Relaxed structures from a DFT study of an N dangling bond (backed by two Ga and one Al) near the interface of Si3N4 on the polar faces of Al0.25Ga0.75N

They can include metastable forms and reference structures, such as a clean host or a free molecule. Learned potentials proposed many of the starting structures, and made any amorphous part.

A reaction's end (Al20Ga55H23N146Si50), relaxed in HSE06:
294
Lattice="11.4786 0 0 -0.4415 11.4701 0 -0.3003 -0.2072 23.7841" pbc="T T T"
H 7.283 10.3 0.005
N 10.194 1.203 0.462
N 0.041 6.629 0.538
N 9.169 4.414 0.677
N 6.986 1.978 0.804
N 3.825 2.703 0.836
N 0.746 3.521 0.834
N 6.082 5.016 0.777
N 10.558 9.677 0.828
N 4.307 11.065 0.768
N 8.306 7.364 0.932
N 2.118 8.896 0.852
N 1.633 0.411 0.958
N 3.095 5.797 0.97
N 5.223 8.037 0.958
N 7.467 10.409 0.992
Ga 8.74 2.495 1.237
Ga 10.143 7.855 1.341
Al 9.247 10.965 1.31
Ga 6.539 0.266 1.417
Ga 3.361 0.881 1.438
Al 0.402 1.675 1.351
Ga 5.678 3.177 1.411
Ga 10.949 4.871 1.395
Ga 1.787 7.046 1.381
Al 0.831 10.185 1.422
Ga 2.573 4.085 1.461
Ga 7.827 5.562 1.454
Al 4.755 6.258 1.47
Ga 3.888 9.33 1.513
Ga 6.981 8.625 1.55
N 8.789 2.513 3.249
N 9.222 10.934 3.23
N 0.354 1.752 3.269
N 10.96 4.843 3.308
N 10.099 7.836 3.299
N 0.856 10.071 3.331
N 6.524 0.198 3.368
N 3.491 0.948 3.384
N 5.656 3.314 3.365
N 2.57 4.048 3.408
N 7.82 5.541 3.374
N 4.821 6.319 3.387
N 1.73 7.108 3.377
N 3.891 9.32 3.435
N 6.947 8.608 3.456
Ga 1.682 0.442 3.915
Ga 10.094 1.238 3.938
Ga 6.997 2.006 3.927
Al 3.036 5.822 3.926
Ga 10.541 9.645 3.931
Ga 3.897 2.748 3.992
Ga 0.798 3.515 3.965
Ga 9.2 4.281 3.953
Al 6.084 5.048 3.983
Ga -0.037 6.603 3.996
Ga 8.328 7.336 3.983
Al 5.211 8.073 4.018
Al 2.132 8.85 4.004
Ga 7.451 10.431 3.97
Ga 4.343 11.14 4.04
N 1.691 0.456 5.89
N 10.094 1.222 5.891
N 6.986 1.952 5.9
N 3.891 2.745 5.933
N 0.771 3.539 5.92
N 9.249 4.295 5.902
N 6.104 5.036 5.866
N 2.995 5.837 5.852
N -0.035 6.554 5.945
N 8.332 7.355 5.917
N 5.19 8.124 5.897
N 2.159 8.848 5.903
N 10.531 9.647 5.882
N 7.42 10.451 5.921
N 4.367 11.126 5.989
Al 6.546 0.208 6.533
Ga 8.759 2.493 6.512
Ga 5.666 3.252 6.534
Ga 2.565 4.046 6.523
Al 10.98 4.796 6.524
Ga 7.871 5.552 6.5
Ga 4.77 6.315 6.517
Al 1.719 7.089 6.493
Ga 10.11 7.87 6.535
Ga 6.973 8.64 6.506
Al 3.892 9.36 6.524
Ga 0.827 10.143 6.548
Ga 9.208 10.913 6.543
Ga 3.449 0.959 6.565
Ga 0.382 1.733 6.556
N 6.536 0.212 8.437
N 10.989 4.786 8.42
N 7.825 5.549 8.434
N 1.724 7.091 8.382
N 6.944 8.622 8.45
N 3.92 9.325 8.414
N 3.421 0.996 8.526
N 0.414 1.696 8.526
N 8.756 2.497 8.454
N 5.629 3.279 8.491
N 2.609 4.003 8.483
N 4.824 6.311 8.476
N 10.104 7.906 8.475
N 0.843 10.187 8.52
N 9.209 10.911 8.494
Ga 9.197 4.306 9.029
Ga -0.041 6.598 9.025
Ga 8.311 7.355 9.016
Al 5.221 8.085 9.028
Ga 10.086 1.231 9.108
Ga 6.979 1.995 9.091
Al 3.895 2.753 9.102
Ga 0.841 3.511 9.13
Al 6.104 5.028 9.051
Ga 3.019 5.81 9.09
Ga 2.152 8.853 9.108
Ga 7.425 10.404 9.085
Ga 4.309 11.129 9.064
Al 1.715 0.449 9.167
Ga 10.557 9.689 9.19
N 6.126 4.997 10.944
N -0.02 6.638 10.948
N 8.341 7.377 10.924
N 5.21 8.081 10.916
N 3.901 2.761 11.001
N 9.194 4.31 10.952
N 2.963 5.838 11.036
N 7.429 10.408 11.048
N 4.264 11.043 11.004
N 1.684 0.448 11.089
N 10.066 1.292 11.051
N 7.037 1.978 11.061
N 0.818 3.494 11.126
N 2.176 8.803 11.075
N 10.555 9.751 11.208
Ga 10.967 4.862 11.525
Ga 6.463 0.165 11.591
Al 0.351 1.706 11.645
Al 8.785 2.576 11.576
Ga 5.667 3.225 11.627
Ga 7.859 5.616 11.581
Ga 4.781 6.268 11.556
Ga 10.096 7.896 11.601
Ga 6.981 8.592 11.563
Al 3.924 9.261 11.599
Ga 3.473 0.962 11.704
Al 1.667 7.069 11.674
Ga 2.603 4.054 11.779
Ga 9.13 11.024 11.753
Ga 0.94 10.113 11.863
H 0.233 1.508 13.224
H 3.706 1.119 13.285
N 6.096 0.026 13.424
N 8.942 2.946 13.381
N 6.975 8.273 13.45
N 10.795 5.197 13.452
N 8.076 5.765 13.495
N 5.008 6.101 13.453
N 1.387 7.155 13.546
N 9.986 7.81 13.493
N 4.053 8.685 13.552
N 5.571 3.138 13.73
N 2.949 4.278 13.655
N 9.021 0.006 13.806
N 1.571 9.831 13.81
H 6.541 3.394 13.943
H -0.019 4.533 13.876
Si 9.152 4.564 13.928
H 4.26 9.618 13.943
Si 8.391 7.407 14.005
Si 5.485 7.611 14.039
Si -0.219 6.839 14.112
Si 4.548 4.651 14.212
H 0.449 2.652 14.305
Si 2.379 8.346 14.311
H 9.318 10.984 14.358
Si 5.612 1.356 14.453
Si 6.956 11.197 14.486
Si 8.843 1.728 14.565
N 0.555 3.391 15.009
N 7.265 1.393 15.149
Si 2.175 3.907 15.121
Si 0.9 10.608 15.105
N 1.532 0.81 15.37
N 10.676 10.66 15.524
N 9.204 4.318 15.596
N 3.372 2.749 15.704
N 8.461 7.856 15.71
N 4.662 0.481 15.767
N 10.103 1.842 15.762
N 5.685 7.658 15.75
N 6.586 10.184 15.783
N 4.7 4.842 15.943
N -0.389 6.791 15.864
Si 10.617 3.463 16.025
N 2.804 8.05 16.003
Si -0.091 0.817 16.127
Si 3.026 1.187 16.137
H 9.038 5.108 16.203
N 1.945 5.257 16.246
Si 7.032 8.595 16.283
Si 9.804 7.588 16.745
Si 4.369 7.936 16.742
N 1.284 10.029 16.743
Si 4.533 3.353 16.838
Si 5.268 10.874 16.772
H 6.417 2.069 16.924
Si 0.493 5.755 16.999
Si 3.436 5.401 17.05
Si -0.367 10.209 17.144
Si 2.507 9.167 17.441
N 4.239 9.583 17.37
N 11.067 4.221 17.466
N 5.69 2.373 17.576
H 6.806 6.081 17.738
N 2.585 1.365 17.78
N 10.299 8.924 17.781
N -0.141 0.326 17.852
N 9.403 6.436 17.941
N 4.049 6.709 17.946
N 6.839 0.134 18.024
N 7.085 8.782 17.996
N 3.494 4.014 18.056
H 2.024 0.63 18.181
N 0.614 6.75 18.431
H 8.729 2.161 18.547
Si 7.94 6.019 18.675
Si 7.37 10.376 18.714
Si 2.678 2.735 18.79
Si 10.061 3.904 18.906
Si 5.898 1.294 19.005
N 9.649 2.224 18.97
N 8.358 4.453 19.22
Si 10.582 6.516 19.215
N 2.109 8.851 19.179
Si 10.365 0.699 19.266
N 8.979 10.687 19.337
Si 10.115 9.312 19.482
Si 6.508 8.145 19.558
Si 4.275 6.289 19.664
N 4.983 -0.059 19.804
N 1.317 3.039 19.83
Si 1.607 7.273 19.784
N 10.941 4.987 19.931
N 3.834 2.285 19.955
N 5.419 4.909 20.027
N 2.568 5.87 20.127
N 7.517 6.904 20.121
N 4.9 7.94 20.099
N 6.406 2.494 20.225
N 9.929 7.78 20.151
N 6.647 9.773 20.159
Si 7.096 4.073 20.3
N 2.141 0.324 20.355
N -0.021 9.903 20.434
Si 1.724 10.067 20.42
Si 1.135 4.667 20.468
Si 3.774 0.73 20.649
Si 4.895 3.363 20.608
Si 4.799 9.757 20.643
Si 1.13 1.604 20.902
N 10.989 0.953 20.989
H -0.38 10.708 20.957
Si 8.733 7.434 21.313
N 0.706 7.372 21.405
H 0.159 8.23 21.352
N 3.155 9.885 21.51
Si 7.303 10.162 21.735
N 8.365 0.348 21.98
N 7.326 4.352 22.045
N 8.34 8.876 22.117
H 7.55 0.907 22.247
N 0.777 4.835 22.183
N 9.543 6.06 22.218
N 5.557 10.184 22.238
N 4.05 0.922 22.331
N 4.501 3.585 22.266
Si 9.811 1.284 22.363
N 1.656 2.293 22.397
N 10.102 3.058 22.379
H 5.22 5.996 22.385
H 6.045 7.308 22.397
Si -0.162 6.248 22.495
H 6.479 7.889 22.56
Si 8.947 4.431 22.69
Si 5.723 4.695 22.813
Si 4.062 10.82 22.8
Si 3.405 2.385 22.901
Si 0.365 3.357 22.894
H 1.892 8.676 23.616
H 10.188 9.446 23.589
H 7.968 7.262 23.705
H 4.95 7.878 23.725
